Relaxed point defects in Ag2SnSe3 (Cc)

Each is one defect in a periodic cell, named by the atoms that it adds and removes. Nearby atoms may have rearranged, and its site needn't be the most stable one. Unless it was free, the lattice is the bulk crystal's, which may come from another functional.

One interstitial N atom (Ag48NSe72Sn24, charge -3), loosely relaxed in r2SCAN+rVV10:
145
Lattice="11.0062 -6.3628 0.1122 11.0062 6.3628 0.1122 -2.5255 0 27.3793" pbc="T T T"
Sn 3.447 -1.188 0.218
Sn 10.855 -1.162 0.263
Sn 18.121 -1.16 0.44
Se 2.168 0.958 0.513
Se 9.574 0.987 0.527
Ag 7.426 -3.325 0.716
Ag 11.032 3.147 0.836
Ag 14.682 -3.309 0.893
Se 16.881 0.963 0.967
Se 5.923 -1.103 1.083
Se 9.588 5.343 1.132
Se 13.326 -1.036 1.173
Se 9.947 -3.264 1.3
Se 6.205 3.079 1.326
Se 13.558 3.081 1.395
Ag 2.407 1.408 3.034
Ag 9.646 1.585 3.02
Ag 16.889 0.977 3.564
Sn 5.829 -0.8 3.716
Sn 13.225 -0.881 3.832
Sn 9.558 5.521 3.813
Ag 9.467 -2.818 3.999
Ag 6.102 3.492 4.029
Se 1.03 -0.642 4.145
Se 8.299 -0.549 4.139
Ag 13.128 3.376 4.172
Se 4.636 1.295 4.398
Se 11.857 1.128 4.451
Se 19.321 1.259 4.519
Se 12.07 -3.107 4.591
Se 15.791 3.283 4.635
Se 8.629 3.327 4.695
Se 15.548 -0.878 4.813
Ag 8.61 -1.189 6.605
Ag 12.179 5.216 6.775
Ag 4.984 1.028 7.007
Ag 8.604 -5.188 7.059
Ag 11.981 1.21 7.057
Sn 4.916 -2.89 7.161
Sn 12.128 -3.147 7.281
Se 18.007 -0.873 7.45
Ag 15.397 -1.063 7.533
Sn 8.432 3.432 7.781
Se 7.309 -3.054 7.885
Se 3.516 -0.958 7.893
Se 10.902 -1.029 7.893
Se 7.433 1.049 7.86
Se 11.004 -5.322 8.041
Se 14.548 1.373 8.033
Se 14.497 -3.362 8.123
Se 10.971 3.342 8.063
N 7.883 3.524 9.823
Ag 16.915 -1.543 9.985
Ag 10.29 -1.195 10.417
Ag 7.391 -3.195 10.512
Ag 3.91 -0.673 10.537
Sn 7.321 1.63 10.548
Ag 14.287 -2.516 10.629
Sn 14.526 1.487 10.665
Se 8.918 4.886 10.688
Sn 10.769 -5.627 10.834
Ag 11.195 3.617 10.787
Se 6.425 -0.79 11.029
Se 12.953 -0.41 11.172
Se 2.379 1.372 11.232
Se 17.011 0.992 11.352
Se 9.862 1.21 11.434
Se 9.745 -3.369 11.582
Se 13.6 3.591 11.661
Se 5.408 2.82 11.813
Ag 9.713 5.063 13.131
Ag 13.798 -1.276 13.417
Ag 5.722 -0.856 13.476
Ag 7.108 3.752 13.478
Sn 2.309 1.189 13.805
Sn 9.716 0.996 13.986
Sn 16.963 1.137 13.999
Ag 9.815 -3.168 14.228
Se 1.025 -0.952 14.265
Ag 13.372 3.078 14.36
Se 8.314 -1.021 14.507
Se 16.068 -1.133 14.639
Se 8.465 -5.431 14.699
Se 4.985 -3.057 14.749
Se 4.761 1.269 14.744
Se 12.356 -3.026 14.837
Se 12.216 0.763 14.838
Se 9.061 3.219 15.023
Ag 1.265 -1.525 16.74
Ag 8.898 -1.577 16.908
Ag 15.938 -1.445 17.181
Sn 8.372 -5.62 17.32
Sn 4.652 0.761 17.294
Ag 4.673 -3.374 17.38
Ag 11.864 -3.4 17.403
Sn 12.061 0.796 17.438
Ag 8.092 2.795 17.504
Se -0.168 0.605 17.753
Se 7.102 0.441 17.875
Se 14.529 0.699 17.965
Se 7.293 -3.35 18.178
Se 3.413 -1.237 18.191
Se 3.523 2.995 18.201
Se 10.867 3.013 18.239
Se 7.207 5.107 18.321
Se 10.915 -1.202 18.452
Ag 7.334 1.393 20.193
Ag 11.053 -5.001 20.258
Ag 14.66 1.31 20.407
Sn 7.385 -3.334 20.823
Ag 3.766 -0.98 20.808
Sn 3.718 3.014 20.818
Sn 11.064 3.048 20.868
Ag 7.405 5.392 20.948
Ag 11.039 -0.93 21.103
Se 2.287 1.062 21.513
Se 9.786 -3.201 21.592
Se 6.287 -1.058 21.588
Se 9.584 1.153 21.609
Se 6.113 3.172 21.605
Se 9.96 5.306 21.635
Se 13.623 -1.084 21.717
Se 16.965 1.096 21.689
Se 13.449 3.195 21.665
Ag 1.996 1.036 24.118
Ag 10.062 -3.506 24.182
Sn 6.006 -1.237 24.207
Ag 9.323 1.064 24.216
Ag 6.304 2.881 24.217
Sn 9.684 5.094 24.244
Sn 13.368 -1.26 24.331
Ag 16.737 1.068 24.313
Ag 13.639 2.822 24.257
Se 8.432 -5.486 24.645
Se 12.04 0.837 24.748
Se 4.708 0.872 24.67
Se 1.183 -1.318 24.97
Se 8.53 -1.319 25.001
Se 15.863 -1.258 25.19
Se 4.863 -3.166 25.353
Se 8.549 3.193 25.435
Se 12.253 -3.199 25.477
Ag 8.013 -5.288 27.163
Ag 4.378 1.057 27.222
Ag 11.848 1.124 27.282

One interstitial N atom (Ag48NSe72Sn24, charge -1), loosely relaxed in r2SCAN+rVV10:
145
Lattice="11.0062 -6.3628 0.1122 11.0062 6.3628 0.1122 -2.5255 0 27.3793" pbc="T T T"
Sn 3.421 -1.149 0.235
Sn 10.769 -1.125 0.278
Sn 18.186 -1.167 0.419
Se 2.139 0.992 0.564
Se 16.865 0.983 0.595
Se 9.577 1.057 0.626
Ag 7.38 -3.257 0.738
Ag 14.663 -3.243 0.795
Ag 10.977 3.291 0.86
Se 5.909 -1.034 1.09
Se 13.254 -1.01 1.136
Se 6.181 3.07 1.227
Se 9.908 -3.254 1.289
Se 13.53 3.067 1.308
Se 9.524 5.393 1.36
Ag 2.588 1.46 3.032
Ag 9.823 1.459 3.134
Ag 17.182 1.471 3.076
Sn 5.891 -0.805 3.718
Sn 13.236 -0.781 3.766
Ag 5.722 3.409 3.901
Ag 9.64 -2.809 3.971
Ag 13.139 3.407 3.992
Se 1.157 -0.599 4.113
Se 15.712 -0.562 4.208
Se 8.339 -0.591 4.257
Sn 9.599 5.528 4.265
Se 8.309 -5.003 4.419
Se 8.345 3.208 4.466
Se 12.211 -3.044 4.612
Se 4.619 1.157 4.618
Se 11.948 1.189 4.624
Se 15.817 3.274 4.581
N 9.758 5.479 6.398
Ag 15.971 -1.371 6.582
Ag 8.439 -1.233 6.744
Ag 11.888 5.116 6.741
Sn 4.923 -3.054 7.108
Ag 19.4 0.73 7.089
Sn 8.809 3.651 7.055
Ag 12.446 0.918 7.221
Sn 12.306 -2.947 7.284
Ag 5.058 0.929 7.299
Se 3.404 -1.102 7.675
Se 7.348 -3.34 7.818
Se 14.719 -3.176 7.95
Se 10.837 -1.006 7.906
Se 7.585 1.237 7.884
Se 11.09 -5.094 8.043
Se 14.902 1.035 8.013
Se 11.103 3.021 8.042
Se 18.014 -1.18 8.181
Ag 3.291 -1.018 10.293
Ag 7.661 -2.793 10.363
Sn 7.288 1.28 10.446
Ag 14.942 -2.807 10.536
Ag 10.596 -1.002 10.517
Sn 10.96 -5 10.619
Sn 14.603 1.273 10.622
Ag 11.303 3.607 10.57
Ag 17.953 -0.994 10.801
Se 5.991 -0.857 10.855
Se 9.666 5.578 10.936
Se 13.302 -0.842 11.038
Se 2.471 1.321 11.298
Se 9.779 1.366 11.372
Se 17.11 1.385 11.477
Se 6.129 3.144 11.688
Se 9.783 -3.106 11.773
Se 13.545 3.254 11.751
Ag 5.666 -1.123 13.372
Ag 9.309 5.257 13.44
Ag 12.987 -1.092 13.559
Sn 2.19 1.127 13.9
Sn 9.49 1.163 13.969
Sn 16.842 1.166 14.075
Se 0.904 -1.006 14.247
Se 8.243 -0.989 14.339
Se 15.593 -0.996 14.399
Ag 6.108 3.232 14.43
Ag 9.784 -3.115 14.522
Ag 13.465 3.244 14.497
Se 8.323 -5.348 14.808
Se 4.67 0.993 14.761
Se 11.979 1.04 14.84
Se 4.976 -3.056 14.983
Se 8.629 3.296 15.011
Se 12.317 -3.108 15.051
Ag 1.33 -1.499 16.718
Ag 8.667 -1.491 16.81
Ag 16.025 -1.499 16.865
Sn 8.305 -5.601 17.43
Sn 4.64 0.756 17.387
Sn 11.985 0.768 17.462
Ag 4.553 -3.47 17.641
Ag 11.913 -3.492 17.717
Ag 8.233 2.893 17.684
Se -0.233 0.528 17.777
Se 7.108 0.543 17.852
Se 14.455 0.543 17.918
Se 7.233 -3.327 18.211
Se 3.584 3.037 18.177
Se 10.905 3.039 18.249
Se 3.379 -1.219 18.282
Se 10.744 -1.228 18.34
Se 18.06 -1.218 18.441
Ag 7.385 1.344 20.238
Ag 11.031 -5.045 20.28
Ag 14.713 1.322 20.318
Sn 3.739 3.017 20.827
Sn 7.392 -3.344 20.857
Ag 3.758 -1.002 20.932
Sn 11.068 3.028 20.9
Ag 11.107 -1.019 20.994
Ag 7.403 5.356 20.99
Se 2.287 1.078 21.504
Se 9.791 -3.223 21.617
Se 6.3 -1.069 21.59
Se 9.64 1.07 21.572
Se 6.131 3.131 21.607
Se 13.648 -1.086 21.685
Se 16.958 1.085 21.682
Se 13.466 3.147 21.659
Se 9.955 5.284 21.66
Ag 2.03 1.038 24.116
Ag 9.952 -3.486 24.23
Sn 5.996 -1.262 24.209
Ag 9.324 1.072 24.178
Ag 6.335 2.836 24.224
Sn 13.37 -1.273 24.314
Ag 16.715 1.001 24.304
Ag 13.633 2.857 24.283
Sn 9.663 5.109 24.285
Se 12.039 0.84 24.646
Se 4.71 0.852 24.645
Se 8.389 -5.494 24.727
Se 1.171 -1.296 24.993
Se 8.504 -1.28 25.032
Se 15.867 -1.336 25.15
Se 4.883 -3.205 25.348
Se 12.2 -3.2 25.422
Se 8.56 3.175 25.448
Ag 4.475 1.046 27.184
Ag 11.732 1.084 27.168
Ag 7.99 -5.407 27.266

One interstitial N atom (Ag48NSe72Sn24, charge +1), loosely relaxed in r2SCAN+rVV10:
145
Lattice="11.0062 -6.3628 0.1122 11.0062 6.3628 0.1122 -2.5255 0 27.3793" pbc="T T T"
Sn 3.35 -1.113 0.214
Sn 10.796 -1.178 0.278
Sn 18.006 -0.965 0.294
Ag 10.989 3.503 0.481
Ag 14.966 -3.147 0.644
Se 2.352 1.166 0.616
Ag 7.403 -3.378 0.66
Se 9.755 1.121 0.72
Se 16.643 1.087 0.762
N 17.078 -2.687 1.01
Se 5.808 -1.185 1.125
Se 13.281 -1.088 1.123
Se 9.44 5.479 1.148
Se 9.874 -3.275 1.332
Se 13.394 3.16 1.356
Se 7.069 2.545 1.822
Ag 2.465 1.556 3.122
Ag 10.09 1.498 3.234
Ag 17.247 1.462 3.228
Sn 5.839 -0.789 3.729
Sn 13.284 -0.826 3.76
Sn 9.511 5.634 3.788
Ag 9.357 -2.875 3.973
Se 0.995 -0.57 4.019
Se 15.787 -0.73 4.139
Se 8.318 -0.484 4.089
Ag 13.174 3.467 4.076
Ag 5.882 3.277 4.165
Se 12.068 -2.996 4.592
Se 8.544 3.326 4.624
Se 4.521 1.137 4.658
Se 12.119 1.169 4.748
Se 15.815 3.303 4.651
Se 19.27 1.237 4.828
Ag 8.623 -1.255 6.486
Ag 15.949 -1.185 6.633
Ag 12.327 5.135 6.558
Sn 4.968 -2.995 7.185
Sn 12.285 -2.984 7.239
Ag 4.982 1.035 7.311
Sn 8.633 3.381 7.285
Ag 8.642 -5.332 7.401
Ag 12.282 1.003 7.444
Se 7.387 -3.059 7.875
Se 14.708 -3.07 7.918
Se 3.521 -1.055 7.865
Se 7.535 1.099 7.946
Se 11.074 3.299 7.895
Se 11.209 -5.263 7.968
Se 10.812 -1.071 7.952
Se 18.175 -1.048 8.039
Se 14.868 1.101 8.008
Ag 14.872 -2.883 10.53
Ag 7.576 -2.846 10.491
Ag 3.252 -1.052 10.487
Ag 11.242 3.481 10.502
Sn 10.921 -5.113 10.59
Ag 10.575 -1.032 10.58
Sn 14.597 1.229 10.638
Sn 7.229 1.251 10.565
Ag 17.959 -1.026 10.667
Se 5.947 -0.874 10.962
Se 13.283 -0.879 11.023
Se 9.646 5.483 10.986
Se 2.422 1.314 11.295
Se 9.742 1.334 11.378
Se 17.107 1.334 11.452
Se 9.782 -3.189 11.738
Se 6.084 3.193 11.669
Se 13.449 3.167 11.753
Ag 5.633 -1.079 13.483
Ag 12.953 -1.06 13.55
Ag 9.304 5.299 13.505
Sn 2.164 1.161 13.915
Sn 9.489 1.167 13.997
Sn 16.837 1.162 14.069
Se 0.903 -0.99 14.237
Se 8.242 -0.994 14.309
Se 15.571 -0.987 14.37
Ag 6.098 3.262 14.419
Ag 9.777 -3.11 14.489
Ag 13.448 3.267 14.499
Se 8.31 -5.322 14.819
Se 4.647 1.046 14.768
Se 11.972 1.058 14.842
Se 4.95 -3.076 14.982
Se 8.608 3.299 15.01
Se 12.296 -3.073 15.055
Ag 1.302 -1.478 16.71
Ag 8.656 -1.457 16.783
Ag 15.974 -1.476 16.841
Sn 8.278 -5.585 17.441
Sn 4.623 0.784 17.39
Sn 11.96 0.789 17.462
Ag 4.563 -3.453 17.651
Ag 11.876 -3.49 17.709
Ag 8.196 2.912 17.665
Se -0.26 0.537 17.793
Se 7.09 0.56 17.867
Se 14.432 0.569 17.902
Se 7.236 -3.282 18.202
Se 10.879 3.063 18.237
Se 14.555 -3.298 18.276
Se 3.364 -1.203 18.255
Se 10.722 -1.216 18.319
Se 18.014 -1.205 18.415
Ag 7.308 1.417 20.234
Ag 10.994 -4.986 20.279
Ag 14.688 1.361 20.291
Sn 7.378 -3.303 20.844
Sn 3.684 3.06 20.801
Ag 3.737 -0.982 20.892
Sn 11.037 3.051 20.876
Ag 7.414 5.325 20.94
Ag 11.041 -0.968 20.956
Se 2.271 1.099 21.495
Se 9.582 1.118 21.546
Se 9.765 -3.178 21.639
Se 6.271 -1.021 21.602
Se 13.587 -1.019 21.627
Se 16.967 1.083 21.593
Se 6.055 3.172 21.636
Se 13.436 3.173 21.631
Se 9.951 5.332 21.622
Ag 2.006 1.069 24.082
Ag 9.876 -3.61 24.223
Sn 5.973 -1.24 24.202
Sn 13.259 -1.199 24.224
Ag 9.412 0.962 24.16
Ag 16.634 1.127 24.156
Ag 6.066 2.884 24.242
Ag 13.569 2.971 24.225
Sn 9.592 5.102 24.212
Se 12.035 0.933 24.745
Se 8.267 -5.557 24.754
Se 4.637 0.806 24.835
Se 8.484 -1.331 25.038
Se 1.081 -1.246 24.986
Se 15.761 -1.201 25.078
Se 8.443 3.113 25.229
Se 4.815 -3.169 25.321
Se 12.151 -3.153 25.349
Ag 11.477 1.142 27.23
Ag 8.285 -5.295 27.3
Ag 4.798 0.623 27.394

One interstitial N atom (Ag48NSe72Sn24, charge -2, atomic moments summing to 0.7 μB), loosely relaxed in r2SCAN+rVV10:
145
Lattice="11.0062 -6.3628 0.1122 11.0062 6.3628 0.1122 -2.5255 0 27.3793" pbc="T T T"
Sn 3.436 -1.183 0.234
Sn 10.8 -1.147 0.292
Sn 18.104 -1.165 0.419
Se 2.179 0.976 0.515
Se 9.54 1.005 0.619
Ag 7.39 -3.33 0.762
Ag 11.022 3.149 0.849
Ag 14.663 -3.253 0.863
Se 16.844 0.956 0.897
Se 5.92 -1.088 1.077
Se 13.279 -1.006 1.182
Se 9.562 5.341 1.151
Se 9.921 -3.283 1.287
Se 6.184 3.078 1.303
Se 13.55 3.07 1.388
Ag 2.419 1.472 3.029
Ag 9.746 1.595 3.115
Ag 16.932 1.079 3.483
Sn 5.846 -0.782 3.708
Sn 13.233 -0.837 3.833
Sn 9.54 5.559 3.822
Ag 9.44 -2.827 3.951
Se 1.03 -0.628 4.047
Ag 6.107 3.454 4.002
Se 8.316 -0.53 4.148
Ag 13.121 3.383 4.145
Se 4.634 1.289 4.425
Se 12.057 -3.059 4.562
Se 11.896 1.141 4.608
Se 19.308 1.273 4.603
Se 15.799 3.303 4.63
Se 15.595 -0.844 4.695
Se 8.621 3.357 4.735
Ag 8.645 -1.172 6.594
Ag 12.283 5.187 6.641
Ag 5.104 0.974 7.024
Ag 8.578 -5.108 7.171
Sn 12.155 -3.091 7.235
Sn 4.936 -2.878 7.153
Ag 11.962 1.202 7.255
Ag 15.344 -1.036 7.387
Se 17.997 -0.806 7.543
Sn 8.492 3.524 7.729
Se 11.063 -5.321 7.887
Se 7.311 -2.967 7.942
Se 3.54 -0.94 7.887
Se 7.527 1.124 7.912
Se 14.534 -3.37 8.015
Se 10.868 -1.057 7.995
Se 14.578 1.383 8.046
Se 11.02 3.457 8.102
N 8.041 3.595 9.849
Ag 16.978 -1.493 9.938
Ag 14.271 -2.434 10.427
Ag 10.184 -1.347 10.526
Ag 3.952 -0.702 10.528
Sn 11.034 -5.729 10.596
Ag 7.509 -3.091 10.58
Sn 7.392 1.657 10.555
Sn 14.54 1.477 10.677
Se 8.867 5.019 10.717
Ag 11.181 3.639 10.81
Se 6.46 -0.747 11.07
Se 12.942 -0.412 11.145
Se 2.52 1.415 11.221
Se 17.033 1.066 11.36
Se 9.903 1.179 11.43
Se 9.814 -3.653 11.576
Se 5.429 2.939 11.624
Se 13.617 3.591 11.65
Ag 9.627 4.821 13.137
Ag 13.629 -1.212 13.459
Ag 5.696 -0.875 13.504
Ag 6.882 3.602 13.609
Sn 2.258 1.189 13.788
Sn 9.692 0.944 13.991
Sn 16.93 1.123 14.009
Ag 9.814 -3.273 14.227
Se 0.952 -0.946 14.23
Ag 13.387 3.163 14.34
Se 8.326 -1.117 14.431
Se 15.95 -1.116 14.611
Se 8.419 -5.499 14.709
Se 4.713 1.235 14.739
Se 4.985 -3.072 14.789
Se 12.183 0.835 14.847
Se 12.329 -3.044 14.873
Se 8.916 3.122 15.038
Ag 1.258 -1.512 16.712
Ag 8.853 -1.625 16.859
Ag 15.987 -1.462 17.157
Sn 8.357 -5.643 17.331
Sn 4.654 0.773 17.301
Ag 4.612 -3.398 17.423
Ag 11.863 -3.381 17.478
Sn 12.046 0.798 17.452
Ag 8.146 2.793 17.628
Se -0.179 0.613 17.737
Se 7.107 0.435 17.838
Se 14.511 0.651 17.967
Se 7.265 -3.376 18.165
Se 3.396 -1.215 18.181
Se 3.527 3.005 18.192
Se 10.884 3.033 18.251
Se 10.838 -1.175 18.434
Se 7.193 5.107 18.363
Ag 7.358 1.323 20.195
Ag 11.064 -5.042 20.258
Ag 14.665 1.323 20.39
Sn 7.396 -3.358 20.815
Ag 3.776 -0.99 20.809
Sn 3.721 2.992 20.818
Sn 11.062 3.033 20.886
Ag 7.384 5.378 21.016
Ag 11.07 -0.967 21.096
Se 2.291 1.047 21.527
Se 9.796 -3.229 21.585
Se 6.3 -1.083 21.584
Se 9.6 1.118 21.616
Se 6.123 3.124 21.585
Se 13.643 -1.098 21.708
Se 16.951 1.099 21.694
Se 13.452 3.194 21.665
Se 9.951 5.285 21.661
Ag 2.022 1.021 24.143
Ag 10.009 -3.478 24.186
Sn 6.001 -1.26 24.206
Ag 9.326 1.073 24.229
Ag 6.318 2.867 24.199
Sn 13.354 -1.271 24.319
Ag 16.723 1.046 24.324
Ag 13.652 2.837 24.26
Sn 9.675 5.102 24.271
Se 8.415 -5.482 24.66
Se 12.047 0.844 24.71
Se 4.721 0.859 24.666
Se 1.174 -1.324 24.99
Se 8.512 -1.296 25.037
Se 15.851 -1.288 25.17
Se 4.869 -3.18 25.369
Se 8.539 3.195 25.447
Se 12.221 -3.205 25.453
Ag 8.033 -5.318 27.178
Ag 4.386 1.059 27.205
Ag 11.792 1.122 27.235

One interstitial N atom (Ag48NSe72Sn24, atomic moments summing to 0.7 μB), loosely relaxed in r2SCAN+rVV10:
145
Lattice="11.0062 -6.3628 0.1122 11.0062 6.3628 0.1122 -2.5255 0 27.3793" pbc="T T T"
Sn 3.453 -1.108 0.188
Sn 10.79 -1.123 0.237
Sn 18.13 -1.132 0.36
Se 2.158 1.01 0.568
Se 9.507 1.014 0.57
Ag 7.377 -3.221 0.728
Se 16.867 1.02 0.66
Ag 14.711 -3.255 0.814
Ag 11.057 3.091 0.81
Se 13.295 -0.975 1.044
Se 5.933 -0.993 1.055
Se 9.618 5.336 1.113
Se 9.908 -3.256 1.241
Se 6.224 3.124 1.294
Se 13.588 3.135 1.338
Ag 2.529 1.448 3.057
Ag 9.792 1.429 3.073
Ag 17.209 1.497 3.14
Sn 5.923 -0.71 3.684
Sn 13.292 -0.672 3.654
Sn 9.617 5.614 3.734
Ag 9.435 -2.876 3.881
Ag 5.896 3.592 3.963
Ag 13.251 3.601 3.972
Se 8.366 -0.553 4.258
Se 1.033 -0.499 4.305
Se 15.717 -0.472 4.318
Se 12.148 -2.902 4.36
Se 12.006 1.334 4.442
Se 4.881 -2.996 4.467
Se 4.682 1.319 4.488
Se 8.533 3.346 4.529
Se 19.327 1.24 4.645
Ag 15.971 -1.306 6.744
Ag 12.224 4.601 6.652
Ag 8.496 -1.042 6.785
Sn 12.185 -2.802 6.978
Ag 12.475 1.349 7.021
Ag 8.99 -5.241 7.12
Sn 5.08 -3.027 7.122
Ag 4.691 1.038 7.119
Sn 8.581 3.388 7.18
N 10.953 -4.348 7.581
Se 10.939 -0.74 7.699
Se 3.519 -1.165 7.78
Se 7.473 -3.148 7.865
Se 14.534 -3.083 7.927
Se 18.349 -0.844 7.857
Se 7.269 1.218 7.886
Se 14.904 1.106 7.983
Se 10.867 3.087 8.196
Se 0.845 0.709 8.301
Ag 10.54 -1.133 10.225
Ag 17.781 -1.104 10.369
Ag 3.356 -0.946 10.399
Ag 7.481 -2.98 10.483
Sn 7.172 1.254 10.516
Ag 14.687 -2.87 10.559
Sn 14.518 1.28 10.598
Sn 10.87 -5.376 10.845
Ag 11.025 3.474 10.859
Se 5.977 -0.909 10.973
Se 13.171 -0.803 11.028
Se 9.368 5.393 11.298
Se 9.677 1.158 11.359
Se 17.025 1.246 11.43
Se 2.398 1.273 11.473
Se 9.806 -3.212 11.564
Se 5.997 3.199 11.59
Se 13.441 3.276 11.683
Ag 12.992 -1.176 13.546
Ag 5.638 -1.1 13.504
Ag 9.185 5.183 13.844
Sn 9.452 1.025 13.984
Sn 2.187 1.081 14.058
Sn 16.799 1.129 14.058
Ag 9.877 -3.165 14.267
Se 0.87 -1.051 14.304
Ag 6.11 3.234 14.321
Se 8.23 -1.132 14.352
Se 15.565 -1.034 14.406
Ag 13.377 3.163 14.424
Se 8.276 -5.275 14.83
Se 4.679 1.003 14.843
Se 11.946 0.951 14.83
Se 4.871 -3.124 14.965
Se 12.295 -3.128 15.122
Se 8.54 3.074 15.132
Ag 1.325 -1.534 16.757
Ag 8.688 -1.544 16.811
Ag 16 -1.514 16.87
Sn 8.304 -5.597 17.442
Sn 4.662 0.729 17.456
Sn 11.965 0.747 17.46
Ag 4.572 -3.507 17.651
Ag 11.923 -3.491 17.803
Se -0.236 0.528 17.791
Ag 8.246 2.815 17.827
Se 7.115 0.461 17.947
Se 14.431 0.519 17.931
Se 7.224 -3.334 18.232
Se 3.596 3.02 18.202
Se 3.381 -1.258 18.289
Se 10.911 3.018 18.278
Se 18.068 -1.251 18.392
Se 10.72 -1.231 18.368
Ag 11.003 -5.041 20.295
Ag 7.349 1.326 20.318
Ag 14.692 1.323 20.318
Sn 3.733 3.021 20.843
Sn 7.384 -3.34 20.872
Ag 3.751 -0.996 20.922
Sn 11.076 3.012 20.919
Ag 7.432 5.36 20.913
Ag 11.102 -1.022 21.002
Se 2.278 1.076 21.496
Se 9.779 -3.215 21.637
Se 6.286 -1.069 21.609
Se 9.641 1.062 21.593
Se 16.959 1.064 21.643
Se 6.123 3.171 21.619
Se 9.964 5.281 21.639
Se 13.639 -1.075 21.682
Se 13.472 3.149 21.668
Ag 1.984 1.084 24.085
Ag 9.98 -3.506 24.246
Sn 5.985 -1.253 24.215
Ag 16.676 1.04 24.244
Ag 9.321 1.081 24.184
Ag 6.318 2.831 24.217
Sn 9.662 5.111 24.248
Sn 13.347 -1.246 24.294
Ag 13.64 2.882 24.279
Se 8.365 -5.497 24.636
Se 4.68 0.861 24.616
Se 12.038 0.872 24.648
Se 1.169 -1.27 24.954
Se 8.507 -1.285 25.008
Se 15.86 -1.308 25.122
Se 4.879 -3.197 25.354
Se 12.215 -3.172 25.442
Se 8.547 3.192 25.425
Ag 4.357 1.139 27.134
Ag 8.051 -5.291 27.152
Ag 11.744 1.176 27.158

One interstitial Zn atom (Ag48Se72Sn24Zn, charge +2), loosely relaxed in r2SCAN+rVV10:
145
Lattice="11.0062 -6.3628 0.1122 11.0062 6.3628 0.1122 -2.5255 0 27.3793" pbc="T T T"
Ag 7.818 -3.368 0.147
Sn 10.967 -1.27 0.22
Ag 14.315 1.165 0.173
Sn 3.191 -1.201 0.308
Sn 18.124 -0.896 0.401
Ag 10.566 3.127 0.458
Se 2.259 1.114 0.618
Ag 15.008 -3.339 0.85
Se 9.498 0.746 0.916
Se 16.941 1.24 0.909
Se 6.57 3.089 1.041
Se 9.591 5.48 1.118
Se 13.389 -1.116 1.173
Se 5.579 -1.628 1.309
Se 13.067 3.101 1.335
Se 9.976 -3.229 1.435
Ag 2.55 1.536 3.117
Ag 17.235 1.523 3.448
Ag 9.926 1.561 3.385
Sn 5.84 -0.848 3.821
Sn 13.261 -0.821 3.806
Ag 5.776 3.287 3.817
Sn 9.59 5.623 3.789
Ag 9.463 -2.895 4.143
Se 15.769 -0.708 4.068
Se 1.059 -0.571 4.072
Se 8.321 -0.573 4.146
Ag 13.186 3.436 4.062
Se 8.428 3.387 4.529
Se 12.131 -3.031 4.62
Se 4.605 1.164 4.646
Se 12.068 1.168 4.746
Se 15.764 3.295 4.778
Se 19.36 1.212 4.862
Ag 16.016 -1.196 6.544
Ag 8.605 -1.209 6.593
Ag 12.315 5.131 6.618
Sn 8.621 3.364 7.203
Sn 4.951 -2.987 7.303
Sn 12.311 -2.981 7.278
Ag 4.945 1.063 7.344
Ag 8.666 -5.353 7.43
Ag 12.332 0.99 7.439
Se 7.394 -3.092 7.897
Se 14.745 -3.013 7.908
Se 3.51 -1.024 7.924
Se 7.516 1.102 7.921
Se 11.048 3.252 7.854
Se 11.235 -5.258 7.986
Se 10.84 -1.064 7.965
Se 18.187 -1.064 8.018
Se 14.887 1.082 8.047
Ag 7.611 -2.877 10.498
Ag 14.896 -2.865 10.521
Ag 11.24 3.473 10.459
Sn 10.943 -5.124 10.606
Ag 10.573 -1.061 10.589
Ag 3.289 -1.033 10.555
Sn 7.244 1.247 10.551
Ag 17.955 -1.034 10.654
Sn 14.59 1.212 10.668
Se 5.988 -0.892 10.953
Se 13.28 -0.897 11.047
Se 9.651 5.474 10.958
Se 2.443 1.333 11.313
Se 9.757 1.319 11.355
Se 17.109 1.324 11.463
Se 6.097 3.181 11.668
Se 13.432 3.165 11.744
Se 9.802 -3.209 11.764
Ag 5.631 -1.053 13.472
Ag 9.319 5.298 13.478
Ag 12.958 -1.082 13.569
Sn 2.165 1.17 13.925
Sn 9.497 1.157 13.972
Sn 16.851 1.148 14.076
Se 0.916 -0.991 14.222
Se 8.244 -0.995 14.309
Se 15.575 -0.996 14.387
Ag 6.112 3.263 14.413
Ag 9.787 -3.106 14.502
Ag 13.475 3.265 14.484
Se 8.333 -5.337 14.822
Se 4.651 1.053 14.781
Se 11.982 1.059 14.826
Se 4.976 -3.072 14.971
Se 8.626 3.296 14.986
Se 12.302 -3.079 15.095
Ag 1.293 -1.498 16.688
Ag 8.653 -1.464 16.778
Ag 15.994 -1.493 16.852
Sn 8.306 -5.598 17.434
Sn 4.618 0.789 17.394
Sn 11.959 0.772 17.435
Ag 4.522 -3.456 17.609
Ag 8.155 2.899 17.61
Ag 11.881 -3.512 17.74
Se -0.24 0.512 17.831
Se 7.083 0.541 17.881
Se 14.432 0.544 17.887
Se 7.228 -3.296 18.17
Se 3.351 -1.199 18.246
Se 10.863 3.055 18.195
Se 14.559 -3.295 18.324
Se 10.722 -1.226 18.311
Se 18.034 -1.21 18.425
Ag 7.359 1.501 20.204
Ag 11.065 -5.049 20.328
Ag 14.719 1.352 20.256
Sn 7.435 -3.283 20.787
Ag 3.813 -1.001 20.848
Sn 3.681 3.073 20.844
Sn 11.049 3.082 20.818
Ag 11.1 -0.94 20.929
Ag 7.384 5.374 20.94
Se 6.356 -0.944 21.497
Se 9.625 1.136 21.517
Se 9.821 -3.163 21.595
Se 2.334 1.059 21.561
Se 16.979 1.156 21.6
Se 13.451 3.18 21.573
Se 9.933 5.335 21.639
Se 13.618 -0.979 21.681
Se 6.065 3.19 21.677
Sn 6.134 -1.14 24.075
Ag 9.562 0.96 24.104
Ag 1.763 1.152 24.077
Ag 13.304 3.078 24.137
Ag 10.082 -3.606 24.156
Ag 16.726 1.28 24.171
Sn 9.539 5.107 24.22
Sn 13.273 -1.124 24.281
Ag 5.937 3.13 24.279
Se 8.333 -5.464 24.708
Se 4.614 0.848 24.833
Se 8.587 -1.348 24.979
Se 12.073 0.973 24.978
Se 4.681 -2.959 25.073
Se 0.994 -1.196 25.053
Se 15.785 -0.994 25.159
Se 8.399 3.052 25.17
Se 12.22 -3.067 25.488
Zn 5.57 2.138 26.726
Ag 4.714 -0.496 27.146
Ag 8.185 -5.165 27.229
